Relaxed structures from a DFT study of the etch step CH3F(g) → CH3 (on 1 Ge) + F (on 1 Ge) (CH3F breaking its C-F bond) on bare Ge(100), with buckled dimers (p(2×2))

They can include metastable forms and reference structures, such as a clean host or a free molecule. Learned potentials proposed many of the starting structures, and made any amorphous part.

A slab (CFGe56H19), relaxed in r2SCAN+rVV10 with the first 32 atoms held:
77
Lattice="11.3135 0 0 0 11.3135 0 0 0 25" pbc="T T F"
H 3.683 0.842 6.007
H 9.322 0.855 6
H 4.815 1.974 6.007
H 10.459 1.992 6
H 0.855 3.665 6
H 6.498 3.683 6.007
H 1.992 4.802 6
H 7.63 4.815 6.007
H 3.665 6.511 6
H 9.34 6.498 6.007
H 4.802 7.649 6
H 10.472 7.63 6.007
H 0.842 9.34 6.007
H 6.511 9.322 6
H 1.974 10.472 6.007
H 7.649 10.459 6
Ge 2.828 0 6.938
Ge 8.485 0 6.938
Ge 0 2.828 6.938
Ge 5.657 2.828 6.938
Ge 2.828 5.657 6.938
Ge 8.485 5.657 6.938
Ge 0 8.485 6.938
Ge 5.657 8.485 6.938
Ge 1.414 1.414 8.352
Ge 7.071 1.414 8.352
Ge 4.243 4.243 8.352
Ge 9.899 4.243 8.352
Ge 1.414 7.071 8.352
Ge 7.071 7.071 8.352
Ge 4.243 9.899 8.352
Ge 9.899 9.899 8.352
Ge 11.305 0.009 9.761
Ge 8.53 2.784 9.759
Ge 2.784 2.873 9.76
Ge 0.011 5.65 9.758
Ge 5.648 5.665 9.761
Ge 2.872 8.441 9.76
Ge 8.44 8.529 9.761
Ge 5.664 11.303 9.759
Ge 4.221 1.433 11.078
Ge 7.094 4.218 11.079
Ge 9.88 7.092 11.078
Ge 1.437 9.878 11.082
Ge 9.92 1.393 11.263
Ge 1.394 4.268 11.263
Ge 4.263 7.051 11.264
Ge 7.045 9.92 11.263
Ge 2.825 0.004 12.467
Ge 5.649 2.828 12.459
Ge 8.484 5.664 12.458
Ge 11.309 8.49 12.467
Ge 8.475 0.005 12.718
Ge 11.309 2.838 12.718
Ge 2.83 5.659 12.726
Ge 5.654 8.484 12.726
Ge 4.226 4.082 14.043
Ge 7.228 7.086 14.042
Ge 1.565 1.459 14.055
Ge 7.101 1.577 14.058
Ge 9.737 4.214 14.055
Ge 1.436 7.227 14.062
Ge 9.853 9.748 14.056
Ge 4.088 9.879 14.062
Ge 4.962 0.707 14.845
Ge 10.607 6.354 14.839
Ge 0.669 10.644 14.833
Ge 6.347 4.965 14.914
Ge 3.271 2.399 15.667
Ge 8.062 3.254 15.688
Ge 8.914 8.04 15.666
Ge 2.354 8.962 15.653
H 3.884 6.38 16.372
H 5.165 7.594 16.714
F 5.658 5.648 17.051
C 4.679 6.681 17.053
H 4.317 6.771 18.073

A slab (CFGe56H19), relaxed in r2SCAN+rVV10 with the first 32 atoms held:
77
Lattice="11.3135 0 0 0 11.3135 0 0 0 25" pbc="T T F"
H 3.683 0.842 6.007
H 9.322 0.855 6
H 4.815 1.974 6.007
H 10.459 1.992 6
H 0.855 3.665 6
H 6.498 3.683 6.007
H 1.992 4.802 6
H 7.63 4.815 6.007
H 3.665 6.511 6
H 9.34 6.498 6.007
H 4.802 7.649 6
H 10.472 7.63 6.007
H 0.842 9.34 6.007
H 6.511 9.322 6
H 1.974 10.472 6.007
H 7.649 10.459 6
Ge 2.828 0 6.938
Ge 8.485 0 6.938
Ge 0 2.828 6.938
Ge 5.657 2.828 6.938
Ge 2.828 5.657 6.938
Ge 8.485 5.657 6.938
Ge 0 8.485 6.938
Ge 5.657 8.485 6.938
Ge 1.414 1.414 8.352
Ge 7.071 1.414 8.352
Ge 4.243 4.243 8.352
Ge 9.899 4.243 8.352
Ge 1.414 7.071 8.352
Ge 7.071 7.071 8.352
Ge 4.243 9.899 8.352
Ge 9.899 9.899 8.352
Ge 11.305 0.009 9.761
Ge 8.53 2.784 9.759
Ge 2.783 2.874 9.76
Ge 0.011 5.65 9.758
Ge 5.649 5.665 9.761
Ge 2.873 8.441 9.759
Ge 8.439 8.53 9.76
Ge 5.663 11.303 9.758
Ge 4.221 1.435 11.076
Ge 7.095 4.218 11.08
Ge 9.878 7.092 11.076
Ge 1.437 9.877 11.081
Ge 9.92 1.394 11.262
Ge 1.394 4.269 11.263
Ge 4.263 7.05 11.263
Ge 7.045 9.92 11.263
Ge 2.824 0.005 12.467
Ge 5.648 2.828 12.459
Ge 8.484 5.666 12.46
Ge 11.309 8.489 12.465
Ge 8.474 0.006 12.716
Ge 11.308 2.839 12.717
Ge 2.831 5.66 12.725
Ge 5.654 8.484 12.725
Ge 4.226 4.084 14.042
Ge 7.23 7.089 14.043
Ge 1.567 1.464 14.055
Ge 7.098 1.576 14.056
Ge 9.735 4.212 14.057
Ge 1.435 7.225 14.059
Ge 9.853 9.749 14.053
Ge 4.086 9.878 14.061
Ge 4.96 0.706 14.842
Ge 10.605 6.352 14.837
Ge 0.669 10.647 14.83
Ge 6.347 4.966 14.913
Ge 3.273 2.4 15.667
Ge 8.057 3.253 15.689
Ge 8.916 8.043 15.666
Ge 2.35 8.961 15.651
H 4.966 7.443 16.397
H 3.725 6.171 16.671
F 5.655 5.64 17.046
C 4.636 6.634 17.046
H 4.521 6.97 18.073

A slab (CFGe56H19), relaxed in r2SCAN+rVV10 with the first 32 atoms held:
77
Lattice="11.3135 0 0 0 11.3135 0 0 0 25" pbc="T T F"
H 3.683 0.842 6.007
H 9.322 0.855 6
H 4.815 1.974 6.007
H 10.459 1.992 6
H 0.855 3.665 6
H 6.498 3.683 6.007
H 1.992 4.802 6
H 7.63 4.815 6.007
H 3.665 6.511 6
H 9.34 6.498 6.007
H 4.802 7.649 6
H 10.472 7.63 6.007
H 0.842 9.34 6.007
H 6.511 9.322 6
H 1.974 10.472 6.007
H 7.649 10.459 6
Ge 2.828 0 6.938
Ge 8.485 0 6.938
Ge 0 2.828 6.938
Ge 5.657 2.828 6.938
Ge 2.828 5.657 6.938
Ge 8.485 5.657 6.938
Ge 0 8.485 6.938
Ge 5.657 8.485 6.938
Ge 1.414 1.414 8.352
Ge 7.071 1.414 8.352
Ge 4.243 4.243 8.352
Ge 9.899 4.243 8.352
Ge 1.414 7.071 8.352
Ge 7.071 7.071 8.352
Ge 4.243 9.899 8.352
Ge 9.899 9.899 8.352
Ge 11.305 0.009 9.757
Ge 8.53 2.783 9.761
Ge 2.784 2.874 9.758
Ge 0.008 5.649 9.76
Ge 5.647 5.663 9.759
Ge 2.874 8.44 9.76
Ge 8.44 8.531 9.758
Ge 5.665 11.306 9.761
Ge 4.217 1.437 11.081
Ge 7.087 4.216 11.08
Ge 9.873 7.092 11.077
Ge 1.433 9.877 11.076
Ge 9.924 1.391 11.263
Ge 1.395 4.265 11.262
Ge 4.269 7.049 11.263
Ge 7.052 9.922 11.262
Ge 5.654 2.823 12.474
Ge 8.487 5.643 12.458
Ge 0.008 8.479 12.456
Ge 2.827 11.311 12.464
Ge 0.006 2.826 12.718
Ge 2.835 5.656 12.72
Ge 5.67 8.479 12.72
Ge 8.494 11.307 12.723
Ge 9.749 4.217 14.035
Ge 1.446 7.23 14.035
Ge 4.108 9.878 14.047
Ge 1.573 1.448 14.062
Ge 7.118 1.568 14.064
Ge 4.216 4.093 14.068
Ge 7.24 7.096 14.058
Ge 9.877 9.734 14.056
Ge 4.976 0.704 14.846
Ge 6.365 4.957 14.838
Ge 0.701 10.619 14.83
Ge 10.652 6.323 14.892
Ge 2.397 8.933 15.637
Ge 3.273 2.385 15.676
Ge 8.065 3.278 15.665
Ge 8.935 8.04 15.681
F 0.038 5.497 17.017
H 1.176 7.042 17.693
C 0.365 6.411 18.052
H 10.786 6.996 18.263
H 0.668 5.815 18.908

A slab (CFGe56H21), relaxed in r2SCAN+rVV10 with the first 32 atoms held:
79
Lattice="11.3135 0 0 0 11.3135 0 0 0 25" pbc="T T F"
H 3.683 0.842 6.007
H 9.322 0.855 6
H 4.815 1.974 6.007
H 10.459 1.992 6
H 0.855 3.665 6
H 6.498 3.683 6.007
H 1.992 4.802 6
H 7.63 4.815 6.007
H 3.665 6.511 6
H 9.34 6.498 6.007
H 4.802 7.648 6
H 10.472 7.63 6.007
H 0.842 9.34 6.007
H 6.511 9.322 6
H 1.974 10.472 6.007
H 7.648 10.459 6
Ge 2.828 0 6.938
Ge 8.485 0 6.938
Ge 0 2.828 6.938
Ge 5.657 2.828 6.938
Ge 2.828 5.657 6.938
Ge 8.485 5.657 6.938
Ge 0 8.485 6.938
Ge 5.657 8.485 6.938
Ge 1.414 1.414 8.352
Ge 7.071 1.414 8.352
Ge 4.243 4.243 8.352
Ge 9.899 4.243 8.352
Ge 1.414 7.071 8.352
Ge 7.071 7.071 8.352
Ge 4.243 9.899 8.352
Ge 9.899 9.899 8.352
Ge 11.299 0.012 9.754
Ge 8.518 2.795 9.757
Ge 2.793 2.864 9.759
Ge 0.013 5.644 9.762
Ge 5.645 5.671 9.754
Ge 2.862 8.452 9.757
Ge 8.449 8.521 9.762
Ge 5.67 11.301 9.763
Ge 4.227 1.431 11.089
Ge 7.08 4.233 11.08
Ge 9.884 7.085 11.09
Ge 1.424 9.89 11.079
Ge 9.911 1.395 11.249
Ge 4.262 7.059 11.249
Ge 1.404 4.253 11.262
Ge 7.06 9.909 11.266
Ge 5.698 2.801 12.456
Ge 8.511 5.617 12.458
Ge 0.04 8.459 12.457
Ge 2.857 11.272 12.454
Ge 8.471 0.023 12.721
Ge 11.296 2.827 12.708
Ge 2.831 5.674 12.708
Ge 5.634 8.498 12.721
Ge 1.518 1.373 14.004
Ge 4.285 4.14 14.005
Ge 7.161 7.024 14.008
Ge 9.944 9.808 14.007
Ge 7.054 1.552 14.069
Ge 9.747 4.216 14.055
Ge 1.44 7.222 14.055
Ge 4.106 9.917 14.068
Ge 6.428 4.876 14.892
Ge 0.782 10.54 14.884
Ge 10.845 6.125 15.147
Ge 5.175 0.482 15.231
Ge 3.409 2.248 15.302
Ge 9.071 7.898 15.267
Ge 8.109 3.188 15.676
Ge 2.469 8.861 15.675
H 5.51 0.145 16.697
H 8.687 8.283 16.703
F 11.266 5.705 16.811
C 2.871 2.785 17.113
H 2.114 3.569 17.061
H 2.464 1.921 17.637
H 3.743 3.155 17.651

A slab (CFGe56H19), relaxed in r2SCAN+rVV10 with the first 32 atoms held:
77
Lattice="11.3135 0 0 0 11.3135 0 0 0 25" pbc="T T F"
H 3.683 0.842 6.007
H 9.322 0.855 6
H 4.815 1.974 6.007
H 10.459 1.992 6
H 0.855 3.665 6
H 6.498 3.683 6.007
H 1.992 4.802 6
H 7.63 4.815 6.007
H 3.665 6.511 6
H 9.34 6.498 6.007
H 4.802 7.648 6
H 10.472 7.63 6.007
H 0.842 9.34 6.007
H 6.511 9.322 6
H 1.974 10.472 6.007
H 7.648 10.459 6
Ge 2.828 0 6.938
Ge 8.485 0 6.938
Ge 0 2.828 6.938
Ge 5.657 2.828 6.938
Ge 2.828 5.657 6.938
Ge 8.485 5.657 6.938
Ge 0 8.485 6.938
Ge 5.657 8.485 6.938
Ge 1.414 1.414 8.352
Ge 7.071 1.414 8.352
Ge 4.243 4.243 8.352
Ge 9.899 4.243 8.352
Ge 1.414 7.071 8.352
Ge 7.071 7.071 8.352
Ge 4.243 9.899 8.352
Ge 9.899 9.899 8.352
Ge 11.308 0.014 9.759
Ge 8.521 2.787 9.758
Ge 2.779 2.878 9.755
Ge 0.001 5.655 9.766
Ge 5.643 5.662 9.759
Ge 2.869 8.449 9.758
Ge 8.446 8.524 9.762
Ge 5.675 11.295 9.756
Ge 4.225 1.433 11.054
Ge 7.1 4.235 11.088
Ge 9.874 7.098 11.103
Ge 1.422 9.871 11.088
Ge 9.917 1.395 11.25
Ge 4.261 7.053 11.25
Ge 1.391 4.265 11.262
Ge 7.057 9.913 11.263
Ge 2.84 0.011 12.445
Ge 5.647 2.818 12.445
Ge 8.503 5.628 12.488
Ge 0.029 8.468 12.489
Ge 11.27 2.86 12.709
Ge 2.797 5.7 12.709
Ge 5.678 8.453 12.713
Ge 8.516 11.292 12.713
Ge 1.458 1.377 13.994
Ge 7.147 1.575 14.023
Ge 4.277 4.198 13.994
Ge 4.081 9.822 14.024
Ge 9.774 4.275 14.079
Ge 7.267 7.117 14.078
Ge 1.381 7.196 14.08
Ge 9.851 9.702 14.079
Ge 5.103 0.552 14.827
Ge 6.43 4.971 14.849
Ge 0.684 10.538 14.848
Ge 3.35 2.305 15.247
Ge 10.725 6.244 15.227
Ge 8.085 3.251 15.655
Ge 8.928 8.04 15.739
Ge 2.404 8.885 15.655
F 11.306 5.663 16.802
C 2.97 2.687 17.132
H 2.198 3.456 17.179
H 2.616 1.783 17.627
H 3.873 3.045 17.625
